Relaxed structures from a DFT study of these cases:
- an O vacancy with 2 N in place of 2 O beside it near the interface of amorphous Al2O3 on bixbyite In2O3(001)
- an O vacancy near the interface of amorphous Al2O3 on bixbyite In2O3(001)

They can include metastable forms and reference structures, such as a clean host or a free molecule. Learned potentials proposed many of the starting structures, and made any amorphous part.

A periodic cell (Al44In48N2O135, charge +2), relaxed in r2SCAN:
229
Lattice="10.1571 0 0 0 10.1571 0 0 0 26.5713" pbc="T T T"
O 6.504 4.053 0.127
O 1.972 4.533 0.282
O 3.885 9.489 0.348
In 2.684 7.792 0.953
In 7.88 2.714 1.118
In 0.089 4.978 1.083
In 7.601 7.775 1.141
In 0.214 9.854 1.065
In 5.294 0.592 1.246
In 2.706 2.801 1.239
In 5.347 5.45 1.258
O 9.313 1.262 2.098
O 1.197 6.459 2.136
O 6.308 9.118 2.135
O 4.2 4.052 2.232
O 4.004 6.81 2.337
O 1.716 9.187 2.409
O 3.66 1.355 2.546
O 8.735 4.157 2.485
O 6.786 6.364 2.527
O 9.067 8.684 2.465
O 6.501 1.766 2.626
O 1.367 3.65 2.685
In 7.819 0.143 3.314
In 2.648 5.266 3.302
In 0.466 7.78 3.633
In 9.962 2.699 3.675
In 5.503 7.785 3.657
In 4.908 2.697 3.755
In 2.645 0.179 3.978
In 7.775 5.247 4.05
O 1.328 1.721 4.83
O 6.42 3.704 4.837
O 9.086 6.838 4.797
O 3.988 8.754 4.752
O 8.717 1.294 4.873
O 3.638 4.163 4.908
O 1.712 6.373 4.872
O 6.772 9.225 4.856
O 6.298 6.465 5.238
O 1.224 9.132 5.202
O 4.082 1.366 5.282
O 9.179 4.051 5.264
In 0.124 0.514 6.2
In 2.662 2.73 6.205
In 7.746 2.718 6.217
In 5.195 4.925 6.224
In 0.132 5.613 6.191
In 2.645 7.804 6.181
In 7.729 7.807 6.191
In 5.209 9.996 6.187
O 6.299 1.393 7.22
O 1.233 4.073 7.188
O 4.069 6.466 7.181
O 9.15 9.152 7.177
O 8.703 6.383 7.545
O 3.608 9.235 7.528
O 1.677 1.315 7.578
O 9.068 1.751 7.643
O 6.76 4.142 7.578
O 1.311 6.848 7.632
O 6.386 8.789 7.624
O 3.99 3.691 7.684
In 7.714 0.207 8.39
In 2.644 5.274 8.38
In 0.445 2.738 8.719
In 4.821 7.829 8.697
In 9.916 7.811 8.714
In 5.541 2.739 8.775
In 2.637 0.185 9.069
In 7.744 5.264 9.071
O 6.368 6.849 9.788
O 3.988 1.749 9.923
O 9.074 3.681 9.879
O 3.572 6.418 9.939
O 1.278 8.789 9.868
O 8.676 9.263 9.926
O 6.763 1.314 10.025
O 1.667 4.173 9.951
O 1.191 1.394 10.34
O 9.146 6.483 10.318
O 4.047 9.165 10.307
O 6.341 4.085 10.358
In 2.613 2.721 11.245
In 0.113 4.931 11.244
In 5.175 5.671 11.192
In 7.666 7.849 11.198
In 5.16 0.525 11.296
In 7.751 2.745 11.318
In 2.624 7.839 11.257
In 0.067 10.021 11.259
O 4.059 4.107 12.093
O 1.186 6.447 12.349
O 6.251 9.174 12.258
O 9.126 1.393 12.411
O 6.695 6.456 12.529
O 8.785 4.186 12.63
O 9.044 8.765 12.618
O 1.611 9.2 12.62
O 1.356 3.669 12.723
O 3.968 6.919 12.685
O 3.591 1.311 12.78
O 6.374 1.812 12.846
In 2.693 5.311 13.379
In 7.695 0.084 13.452
In 4.79 2.842 13.644
In 0.327 7.748 13.772
In 10.045 2.736 13.86
In 5.47 7.75 13.922
In 7.724 5.386 13.97
In 2.532 0.065 14.166
O 3.695 4.089 14.778
O 8.84 6.931 14.859
O 6.891 8.978 14.941
O 4.13 9.115 14.985
O 1.128 1.373 15.074
O 8.774 0.781 15.248
N 7.328 3.624 15.21
O 6.008 6.046 15.212
O 2.254 6.253 15.265
O 1.143 8.825 15.412
N 8.999 3.655 15.575
Al 8.034 2.133 16.009
Al 7.973 8.071 15.981
Al 0.086 0.015 16.123
O 3.483 1.307 16.264
O 1.46 3.863 16.326
Al 3.056 4.865 16.282
Al 4.516 10.103 16.335
Al 6.236 4.737 16.356
Al 1.915 2.114 16.695
Al 1.671 7.17 16.701
Al 10.052 4.68 16.834
O 9.18 8.956 16.966
O 4.744 4.068 17.065
O 0.092 6.412 17.174
O 7.04 7.54 17.369
O 0.697 1.023 17.518
O 7.602 4.877 17.544
O 7.423 2.017 17.625
O 5.651 9.903 17.568
O 2.829 6.006 17.671
O 1.496 8.431 18.007
O 2.487 2.84 18.387
Al 9.908 8.117 18.424
Al 4.238 3.2 18.532
O 9.802 3.889 18.458
Al 7.65 6.343 18.493
Al 8.053 3.415 18.608
Al 5.893 8.256 18.637
Al 6.553 0.82 18.756
O 4.158 7.99 18.895
Al 0.801 0.692 19.29
O 5.027 1.778 19.342
Al 1.17 3.564 19.417
Al 3.327 6.144 19.426
Al 2.627 8.682 19.36
O 6.265 6.624 19.478
O 8.966 6.961 19.504
O 6.865 9.414 19.602
O 9.784 9.535 19.623
O 2.509 0.252 19.709
O 4.329 4.546 19.653
O 6.898 3.905 19.782
O 7.759 1.485 20.055
O 0.378 2.157 20.207
O 1.951 4.877 20.278
O 2.121 7.308 20.305
Al 5.958 5.331 20.657
Al 8.28 9.829 20.697
Al 3.967 1.004 20.774
Al 6.519 2.58 20.989
O 4.309 6.272 21.205
Al 8.608 6.784 21.323
Al 3.721 4.221 21.433
O 3.12 2.469 21.486
Al 9.318 2.263 21.612
O 5.567 1.223 21.736
Al 1.702 6.163 21.691
O 5.465 3.949 21.832
O 7.347 5.67 21.768
O 7.922 8.375 21.814
O 3.757 9.496 21.756
O 9.203 0.532 22.034
O 10.094 6.106 22.03
O 7.807 2.951 22.142
Al 4.024 7.722 22.213
O 0.197 3.402 22.51
O 2.543 4.671 22.707
Al 1.87 2.856 22.842
O 1.519 0.98 22.937
O 2.433 7.363 22.875
Al 6.976 4.235 23.136
Al 2.957 10.152 23.201
Al 0.041 0.078 23.427
Al 9.989 4.95 23.441
Al 6.97 8.304 23.369
Al 5.753 1.19 23.497
O 5.249 7.75 23.495
O 0.132 8.569 23.954
O 6.928 10.034 23.986
O 4.124 0.934 24.113
O 6.189 2.737 24.175
O 8.463 4.67 24.203
O 6.15 5.404 24.186
O 7.977 7.374 24.445
O 1.685 3.161 24.615
O 0.893 5.88 24.572
Al 1.777 7.715 24.56
O 2.509 9.367 24.659
O 9.518 1.073 24.785
Al 4.856 6.37 24.909
Al 2.359 4.886 25.176
O 4.137 4.602 25.326
Al 7.51 5.8 25.293
Al 7.948 0.376 25.385
Al 9.467 7.785 25.408
O 3.161 6.827 25.458
Al 0.488 2.27 25.589
Al 5.293 3.283 25.591
Al 3.241 0.491 25.755
O 6.043 6.757 26.3
O 0.897 8.088 26.325
O 8.629 9.166 26.309
O 4.234 2.023 26.432
O 1.607 1.183 26.536
O 6.955 1.195 26.519
O 9.605 3.242 26.567
O 8.81 6.358 26.559

A periodic cell (Al44In48N2O135, charge +2), relaxed in r2SCAN:
229
Lattice="10.1571 0 0 0 10.1571 0 0 0 26.5713" pbc="T T T"
O 1.591 1.036 0
O 6.638 4.093 0.055
O 2.125 4.493 0.137
O 3.893 9.351 0.325
In 2.633 7.714 0.945
In 0.156 4.941 1.016
In 7.927 2.691 1.148
In 0.199 9.762 1.065
In 2.742 2.725 1.204
In 5.304 5.409 1.21
In 7.611 7.707 1.18
In 5.277 0.501 1.274
O 9.328 1.221 2.066
O 1.21 6.394 2.109
O 6.33 9.075 2.145
O 4.235 3.974 2.192
O 3.995 6.76 2.319
O 1.728 9.128 2.406
O 3.686 1.3 2.547
O 8.797 4.147 2.464
O 6.762 6.293 2.508
O 9.086 8.633 2.474
O 6.526 1.73 2.602
O 1.394 3.631 2.571
In 7.854 0.125 3.333
In 2.684 5.226 3.306
In 10.015 2.692 3.663
In 5.524 7.747 3.672
In 0.515 7.757 3.656
In 4.962 2.675 3.761
In 2.682 0.155 3.992
In 7.831 5.242 4.044
O 4.035 8.746 4.75
O 1.395 1.748 4.803
O 6.482 3.703 4.816
O 9.136 6.831 4.795
O 6.814 9.213 4.85
O 8.782 1.301 4.85
O 3.702 4.164 4.877
O 1.772 6.38 4.859
O 9.262 4.062 5.239
O 6.367 6.47 5.227
O 1.28 9.14 5.207
O 4.132 1.362 5.271
In 0.199 0.546 6.213
In 7.827 2.743 6.22
In 2.736 2.75 6.216
In 5.265 4.947 6.224
In 0.199 5.623 6.22
In 2.718 7.82 6.214
In 7.797 7.825 6.206
In 5.278 10.015 6.206
O 6.383 1.425 7.185
O 1.333 4.109 7.192
O 4.165 6.507 7.202
O 9.222 9.181 7.167
O 8.79 6.428 7.546
O 3.693 9.267 7.541
O 1.766 1.34 7.561
O 9.17 1.791 7.629
O 4.083 3.736 7.648
O 6.863 4.201 7.552
O 1.393 6.873 7.64
O 6.469 8.818 7.627
In 7.802 0.246 8.399
In 2.761 5.325 8.423
In 0.555 2.779 8.737
In 10.014 7.873 8.735
In 5.652 2.816 8.763
In 4.921 7.887 8.758
In 2.755 0.265 9.089
In 7.827 5.337 9.086
O 9.188 3.76 9.845
O 4.085 1.867 9.888
O 6.492 6.941 9.854
O 1.391 8.858 9.862
O 8.798 9.327 9.934
O 6.879 1.414 9.953
O 1.782 4.235 9.957
O 3.711 6.486 9.99
O 1.331 1.469 10.335
O 6.439 4.184 10.338
O 9.259 6.543 10.315
O 4.161 9.276 10.336
In 5.264 0.721 11.3
In 2.754 2.829 11.3
In 7.885 2.829 11.282
In 0.216 4.99 11.26
In 5.349 5.77 11.31
In 2.725 7.927 11.266
In 7.827 7.904 11.266
In 0.196 10.105 11.274
O 4.186 4.253 12.165
O 6.414 9.356 12.162
O 1.303 6.539 12.315
O 9.314 1.502 12.403
O 8.848 4.271 12.601
O 9.185 8.861 12.646
O 1.736 9.293 12.643
O 6.542 1.951 12.702
O 1.407 3.754 12.711
O 6.82 6.616 12.684
O 3.728 1.52 12.758
O 4.045 7.1 12.781
In 7.841 0.265 13.424
In 2.769 5.394 13.401
In 5.518 8.19 13.724
In 5.042 3.048 13.784
In 0.448 7.791 13.805
In 0.012 2.816 13.956
In 2.626 0.249 14.127
In 7.929 5.331 14.116
O 3.502 4.089 14.817
O 6.038 4.946 14.787
O 7.011 9.06 14.834
O 8.9 7.002 14.877
O 4.414 9.801 14.903
O 8.902 0.888 15.23
O 1.302 1.455 15.197
O 2.062 6.313 15.226
N 8.998 3.744 15.533
O 1.174 8.887 15.453
N 6.103 2.293 15.617
Al 7.992 8.135 15.918
Al 7.944 2.179 15.966
Al 4.965 0.837 16.142
Al 0.1 0.047 16.173
Al 5.949 4.081 16.301
Al 2.984 4.928 16.312
O 1.478 3.922 16.52
Al 1.623 7.274 16.69
Al 10.058 4.695 16.842
O 3.587 1.667 16.892
Al 1.878 2.163 16.89
O 9.104 8.99 16.972
O 6.837 7.507 17.127
O 4.469 4.17 17.198
O 0.062 6.449 17.228
O 7.323 4.702 17.388
O 5.772 10.11 17.413
O 0.619 1.032 17.584
O 2.925 6.23 17.584
O 7.709 1.967 17.734
O 1.346 8.49 18.006
Al 7.263 6.237 18.265
Al 5.804 8.522 18.276
Al 9.761 8.031 18.382
Al 3.994 3.018 18.491
O 9.72 4.038 18.536
O 2.229 2.828 18.644
Al 8.028 3.484 18.567
Al 6.633 0.833 18.735
O 4.165 8.212 18.823
Al 3.822 6.329 19.225
O 5.799 6.346 19.167
Al 0.677 0.655 19.336
Al 2.551 8.7 19.255
O 5.013 1.762 19.424
O 8.577 6.878 19.354
O 6.86 9.313 19.449
Al 0.974 3.569 19.612
O 4.116 4.435 19.692
O 9.693 9.424 19.672
O 2.384 0.217 19.773
O 6.86 3.829 19.782
O 2.193 7.217 20.12
O 7.63 1.325 20.193
O 0.149 2.106 20.257
Al 5.788 5.163 20.579
O 1.739 4.686 20.735
Al 8.17 9.759 20.684
Al 3.872 0.935 20.777
Al 6.373 2.466 20.952
O 4.329 6.269 21.173
Al 8.36 6.728 21.186
Al 1.462 6.309 21.434
O 2.997 2.346 21.527
Al 3.524 4.142 21.457
Al 9.18 2.177 21.685
O 7.112 5.647 21.727
O 5.453 1.116 21.78
O 5.337 3.842 21.808
O 7.76 8.317 21.781
O 3.664 9.408 21.77
O 9.881 6.118 21.912
O 9.085 0.437 22.101
O 7.674 2.911 22.134
Al 3.921 7.651 22.162
O 0.115 3.31 22.62
O 2.283 7.241 22.753
Al 1.826 2.723 22.919
O 1.425 0.855 22.981
Al 6.769 4.157 23.075
O 2.787 4.371 23.09
Al 2.881 10.061 23.203
Al 9.819 4.919 23.349
Al 6.901 8.269 23.36
Al 10.108 10.132 23.443
Al 5.657 1.11 23.507
O 5.161 7.742 23.491
O 0.025 8.454 23.954
O 6.848 9.97 24.031
O 8.262 4.662 24.119
O 4.047 0.815 24.155
O 6.099 2.665 24.17
O 5.876 5.288 24.246
O 0.807 5.737 24.475
O 7.827 7.273 24.459
Al 1.669 7.563 24.488
O 2.458 9.201 24.637
O 1.689 2.933 24.696
O 9.463 0.965 24.838
Al 2.401 4.712 24.896
Al 4.831 6.585 24.892
O 3.108 6.673 25.294
Al 7.875 0.319 25.409
Al 7.39 5.654 25.371
Al 9.355 7.694 25.399
Al 0.467 2.12 25.616
O 4.201 4.455 25.593
Al 3.198 0.341 25.749
Al 5.401 3.089 25.706
O 5.983 6.761 26.3
O 0.834 7.95 26.303
O 8.55 9.095 26.322
O 6.901 1.259 26.485
O 4.248 1.887 26.467
O 8.759 6.271 26.546
O 9.658 3.213 26.554

A periodic cell (Al44In48N2O135, charge +3, net moment 1 μB), relaxed in r2SCAN:
229
Lattice="10.1571 0 0 0 10.1571 0 0 0 26.5713" pbc="T T T"
O 6.646 4.167 0.045
O 2.103 4.531 0.179
O 3.92 9.415 0.318
In 0.184 4.982 1.034
In 2.666 7.778 0.985
In 7.958 2.746 1.138
In 0.231 9.842 1.064
In 2.76 2.79 1.218
In 5.336 5.463 1.229
In 7.647 7.764 1.192
In 5.302 0.551 1.274
O 9.342 1.27 2.061
O 1.242 6.449 2.116
O 6.345 9.114 2.143
O 4.269 4.019 2.196
O 4.022 6.798 2.334
O 1.742 9.182 2.405
O 3.699 1.336 2.544
O 8.815 4.177 2.466
O 6.797 6.335 2.512
O 9.114 8.686 2.473
O 6.55 1.763 2.588
O 1.414 3.663 2.616
In 7.861 0.149 3.329
In 2.704 5.249 3.313
In 10.033 2.704 3.67
In 0.516 7.772 3.653
In 5.549 7.764 3.678
In 4.966 2.683 3.757
In 2.7 0.164 3.992
In 7.83 5.237 4.045
O 8.793 1.29 4.85
O 1.393 1.725 4.811
O 6.488 3.688 4.817
O 9.141 6.822 4.788
O 4.039 8.736 4.752
O 3.701 4.148 4.884
O 1.767 6.367 4.863
O 6.828 9.206 4.851
O 9.25 4.043 5.244
O 6.361 6.449 5.23
O 1.289 9.123 5.203
O 4.144 1.346 5.271
In 0.193 0.507 6.205
In 2.731 2.715 6.21
In 7.821 2.707 6.214
In 5.264 4.91 6.225
In 0.198 5.593 6.204
In 2.713 7.787 6.203
In 7.796 7.791 6.198
In 5.271 9.98 6.202
O 6.382 1.373 7.186
O 1.31 4.057 7.19
O 4.144 6.451 7.191
O 9.226 9.131 7.175
O 8.774 6.368 7.539
O 3.687 9.212 7.539
O 1.759 1.289 7.566
O 9.152 1.733 7.626
O 6.839 4.132 7.552
O 1.386 6.824 7.636
O 6.46 8.763 7.625
O 4.067 3.675 7.658
In 7.798 0.179 8.387
In 2.729 5.252 8.402
In 0.537 2.708 8.726
In 4.911 7.805 8.727
In 9.993 7.791 8.726
In 5.619 2.718 8.753
In 2.724 0.176 9.08
In 7.818 5.246 9.067
O 6.458 6.831 9.829
O 4.068 1.746 9.908
O 9.156 3.655 9.853
O 1.365 8.764 9.877
O 8.762 9.231 9.943
O 6.844 1.29 9.962
O 1.759 4.145 9.962
O 3.686 6.376 9.967
O 1.286 1.367 10.339
O 6.416 4.066 10.315
O 9.24 6.448 10.308
O 4.133 9.158 10.319
In 0.175 4.88 11.25
In 5.305 5.625 11.249
In 2.718 7.809 11.241
In 7.778 7.795 11.235
In 5.253 0.547 11.293
In 2.713 2.708 11.275
In 7.831 2.711 11.273
In 0.151 9.995 11.264
O 4.179 4.081 12.168
O 6.341 9.156 12.236
O 1.271 6.414 12.325
O 9.245 1.353 12.407
O 8.804 4.15 12.6
O 6.855 6.407 12.609
O 1.692 9.151 12.642
O 6.483 1.811 12.703
O 1.378 3.629 12.72
O 4.046 6.927 12.715
O 9.13 8.717 12.67
O 3.652 1.335 12.76
In 7.764 0.109 13.432
In 2.759 5.277 13.358
In 4.853 2.798 13.802
In 0.453 7.713 13.764
In 5.549 7.811 13.845
In 10.084 2.693 13.903
In 2.611 0.067 14.119
In 7.835 5.223 14.106
O 3.567 4.081 14.812
O 6.996 8.904 14.88
O 8.937 6.905 14.996
O 4.28 9.451 15.001
O 6.026 5.869 15.054
O 1.274 1.303 15.167
O 2.163 6.317 15.234
O 8.833 0.823 15.253
N 6.012 1.808 15.319
N 8.794 3.65 15.41
O 1.045 8.767 15.505
Al 7.781 2.121 15.874
Al 7.963 8.07 16.023
Al 0.064 0.041 16.157
Al 4.879 0.498 16.165
O 1.393 3.804 16.302
Al 2.889 4.901 16.252
Al 9.939 4.483 16.646
Al 5.943 5.386 16.69
Al 1.491 7.225 16.655
O 3.665 1.677 16.781
Al 1.922 2.109 16.787
O 10.027 6.286 16.849
O 4.569 4.403 17.13
O 9.045 8.986 17.077
O 6.829 7.339 17.217
O 7.46 4.896 17.483
O 5.648 9.903 17.546
O 0.666 1.013 17.574
O 7.433 2.031 17.618
O 2.505 6.003 17.696
O 1.297 8.373 18.073
Al 4.093 3.118 18.385
O 9.69 3.969 18.391
O 2.3 2.906 18.493
Al 7.949 3.461 18.521
Al 7.651 6.34 18.495
Al 5.779 8.299 18.567
Al 9.764 8.382 18.6
Al 6.533 0.811 18.727
O 4.058 7.932 18.841
Al 2.546 8.683 19.321
Al 0.785 0.827 19.357
O 5.002 1.821 19.367
Al 1.015 3.68 19.43
Al 3.19 6.117 19.411
O 6.21 6.618 19.406
O 8.924 7.036 19.489
O 6.873 9.354 19.544
O 4.197 4.504 19.623
O 2.459 0.257 19.717
O 6.864 3.952 19.759
O 9.737 9.7 19.758
O 7.643 1.451 20.081
O 0.256 2.274 20.253
O 2.067 7.339 20.337
O 1.843 4.907 20.38
Al 5.852 5.337 20.603
Al 8.17 9.918 20.749
Al 3.921 1.021 20.763
Al 6.429 2.59 20.927
O 4.252 6.272 21.181
Al 8.5 6.817 21.347
Al 3.632 4.214 21.416
O 3.052 2.462 21.51
O 5.515 1.219 21.736
Al 9.244 2.321 21.679
Al 1.601 6.207 21.715
O 3.712 9.499 21.747
O 5.386 3.954 21.799
O 7.195 5.744 21.782
O 7.87 8.424 21.831
O 9.98 6.113 22.04
O 9.092 0.599 22.112
O 7.724 3.031 22.084
Al 3.949 7.73 22.16
O 0.138 3.406 22.627
O 2.548 4.663 22.809
O 1.464 0.943 22.927
Al 1.829 2.825 22.86
O 2.368 7.377 22.874
Al 6.828 4.25 23.091
Al 2.912 10.133 23.2
Al 10.139 0.077 23.439
Al 6.951 8.35 23.381
Al 5.708 1.184 23.479
Al 9.854 4.965 23.47
O 5.207 7.828 23.465
O 0.05 8.557 23.962
O 6.899 10.055 24.016
O 4.097 0.894 24.123
O 6.163 2.737 24.131
O 8.287 4.704 24.176
O 5.894 5.377 24.233
O 7.862 7.33 24.462
O 1.759 3.073 24.627
O 0.833 5.835 24.558
Al 1.711 7.693 24.566
O 2.478 9.331 24.661
O 9.519 1.068 24.828
Al 4.874 6.684 24.888
Al 2.401 4.847 25.005
O 3.155 6.736 25.349
Al 7.925 0.42 25.403
O 4.224 4.436 25.434
Al 7.4 5.714 25.402
Al 9.38 7.773 25.408
Al 0.534 2.238 25.596
Al 5.459 3.113 25.687
Al 3.248 0.44 25.756
O 6.004 6.822 26.307
O 0.869 8.043 26.309
O 8.576 9.184 26.318
O 6.906 1.362 26.442
O 4.279 1.948 26.462
O 9.668 3.278 26.526
O 1.637 1.147 26.553
O 8.782 6.35 26.558

A periodic cell (Al44In48N2O135, charge +3, net moment 1 μB), relaxed in r2SCAN:
229
Lattice="10.1571 0 0 0 10.1571 0 0 0 26.5713" pbc="T T T"
O 6.651 4.169 0.044
O 2.105 4.532 0.191
O 3.92 9.415 0.314
In 0.183 4.978 1.046
In 2.666 7.781 0.993
In 7.959 2.745 1.142
In 0.231 9.847 1.068
In 2.761 2.786 1.225
In 5.341 5.46 1.235
In 7.649 7.765 1.197
In 5.302 0.548 1.276
O 9.34 1.269 2.061
O 1.242 6.45 2.117
O 6.343 9.111 2.143
O 4.271 4.014 2.198
O 4.023 6.793 2.333
O 1.74 9.182 2.405
O 3.696 1.329 2.544
O 8.814 4.174 2.469
O 6.8 6.333 2.514
O 9.115 8.686 2.473
O 6.548 1.758 2.585
O 1.411 3.659 2.62
In 7.856 0.143 3.335
In 2.704 5.244 3.318
In 10.031 2.697 3.678
In 0.511 7.765 3.658
In 5.549 7.756 3.683
In 4.962 2.672 3.762
In 2.699 0.155 3.998
In 7.824 5.227 4.052
O 1.389 1.712 4.812
O 6.485 3.674 4.817
O 9.136 6.812 4.788
O 4.033 8.723 4.753
O 8.79 1.28 4.85
O 3.696 4.133 4.885
O 1.76 6.355 4.863
O 6.824 9.194 4.853
O 9.243 4.03 5.246
O 6.354 6.435 5.231
O 1.285 9.111 5.203
O 4.14 1.332 5.272
In 0.187 0.491 6.21
In 2.724 2.699 6.216
In 7.814 2.691 6.22
In 5.258 4.894 6.23
In 0.19 5.579 6.209
In 2.706 7.771 6.207
In 7.789 7.775 6.205
In 5.264 9.962 6.209
O 6.376 1.352 7.186
O 1.3 4.038 7.19
O 4.134 6.432 7.188
O 9.221 9.112 7.176
O 8.765 6.348 7.539
O 3.678 9.194 7.542
O 1.753 1.268 7.568
O 9.144 1.712 7.627
O 6.827 4.11 7.552
O 1.377 6.809 7.636
O 6.45 8.742 7.628
O 4.058 3.655 7.659
In 7.791 0.156 8.395
In 2.717 5.231 8.405
In 0.528 2.684 8.732
In 4.9 7.78 8.733
In 9.987 7.771 8.733
In 5.601 2.688 8.756
In 2.711 0.149 9.088
In 7.806 5.221 9.067
O 9.141 3.629 9.849
O 6.446 6.798 9.827
O 4.051 1.717 9.915
O 1.359 8.736 9.892
O 8.761 9.207 9.947
O 6.821 1.257 9.961
O 1.751 4.112 9.963
O 3.669 6.354 9.959
O 1.269 1.337 10.343
O 6.399 4.034 10.31
O 9.23 6.421 10.303
O 4.122 9.13 10.322
In 0.167 4.857 11.243
In 5.28 5.582 11.242
In 7.77 7.767 11.229
In 5.23 0.516 11.309
In 2.695 2.666 11.29
In 7.809 2.675 11.265
In 2.713 7.79 11.263
In 0.155 9.961 11.289
O 4.165 4.028 12.18
O 6.336 9.118 12.22
O 1.259 6.389 12.322
O 9.207 1.316 12.391
O 8.789 4.119 12.581
O 6.846 6.368 12.597
O 6.46 1.78 12.707
O 1.36 3.608 12.72
O 4.039 6.847 12.683
O 9.125 8.68 12.676
O 1.705 9.141 12.683
O 3.621 1.288 12.784
In 7.739 0.067 13.428
In 2.742 5.236 13.354
In 4.812 2.742 13.823
In 0.464 7.695 13.767
In 5.533 7.751 13.82
In 10.036 2.667 13.869
In 7.824 5.192 14.086
In 2.604 0.062 14.226
O 3.564 4.068 14.835
O 6.985 8.849 14.874
O 4.308 9.231 14.885
O 6.022 5.815 15.049
O 8.935 6.869 14.996
O 1.092 1.278 15.086
O 2.122 6.284 15.23
O 8.734 0.766 15.269
N 5.975 1.72 15.303
N 8.749 3.618 15.395
O 1.027 8.752 15.524
Al 7.727 2.094 15.857
Al 4.891 0.3 16.037
Al 7.951 8.027 16.018
Al 0.001 0.026 16.132
O 3.425 1.259 16.3
O 1.362 3.765 16.28
Al 2.851 4.868 16.25
Al 9.902 4.448 16.624
Al 1.467 7.201 16.65
Al 1.887 2.04 16.679
Al 5.96 5.336 16.68
O 10.01 6.251 16.854
O 4.598 4.335 17.149
O 9.024 8.949 17.079
O 6.814 7.305 17.22
O 7.471 4.874 17.498
O 5.613 9.869 17.525
O 0.641 0.998 17.551
O 7.387 2.03 17.602
O 2.514 5.974 17.689
O 1.292 8.341 18.081
O 2.401 2.875 18.395
O 9.699 3.917 18.372
Al 4.147 3.254 18.519
Al 7.95 3.425 18.534
Al 7.648 6.322 18.503
Al 5.773 8.284 18.567
Al 9.757 8.36 18.593
Al 6.497 0.813 18.689
O 4.05 7.904 18.848
Al 0.773 0.8 19.327
O 4.966 1.826 19.319
Al 2.544 8.682 19.315
Al 1.07 3.65 19.36
Al 3.17 6.144 19.408
O 6.228 6.639 19.438
O 8.925 7.023 19.493
O 6.842 9.379 19.539
O 2.454 0.254 19.706
O 4.22 4.583 19.678
O 9.721 9.69 19.741
O 6.848 3.961 19.757
O 7.642 1.477 20.045
O 0.307 2.264 20.228
O 1.842 4.907 20.331
O 2.072 7.343 20.346
Al 5.87 5.376 20.643
Al 8.16 9.931 20.729
Al 3.915 1.032 20.752
Al 6.461 2.607 20.939
O 4.272 6.291 21.241
Al 8.516 6.829 21.349
O 3.071 2.492 21.499
Al 3.664 4.252 21.462
O 5.522 1.239 21.713
Al 9.278 2.333 21.655
Al 1.61 6.202 21.714
O 3.716 9.519 21.747
O 5.411 3.966 21.816
O 7.221 5.751 21.802
O 7.87 8.436 21.82
O 9.992 6.123 22.044
O 9.102 0.612 22.084
O 7.756 3.041 22.079
Al 3.95 7.753 22.186
O 0.15 3.424 22.609
Al 1.833 2.842 22.85
O 2.533 4.689 22.791
O 1.466 0.963 22.916
O 2.362 7.392 22.875
Al 6.852 4.253 23.105
Al 2.911 10.153 23.198
Al 10.137 0.091 23.425
Al 6.96 8.359 23.38
Al 5.713 1.192 23.465
Al 9.865 4.975 23.472
O 5.214 7.851 23.483
O 0.049 8.575 23.959
O 6.909 10.069 24.002
O 4.102 0.912 24.113
O 6.178 2.74 24.125
O 8.302 4.708 24.186
O 5.903 5.385 24.235
O 7.868 7.338 24.46
O 1.759 3.093 24.617
O 0.839 5.845 24.564
Al 1.713 7.704 24.566
O 2.485 9.343 24.655
O 9.519 1.085 24.813
Al 4.885 6.694 24.894
Al 2.403 4.862 25.028
O 3.161 6.736 25.346
Al 7.929 0.433 25.397
O 4.229 4.425 25.421
Al 7.408 5.721 25.41
Al 9.383 7.787 25.409
Al 0.538 2.249 25.591
Al 5.471 3.106 25.687
Al 3.252 0.447 25.755
O 6.01 6.823 26.313
O 0.875 8.053 26.305
O 8.578 9.198 26.316
O 6.902 1.374 26.432
O 1.64 1.155 26.544
O 4.281 1.948 26.461
O 9.669 3.28 26.527
O 8.787 6.36 26.56
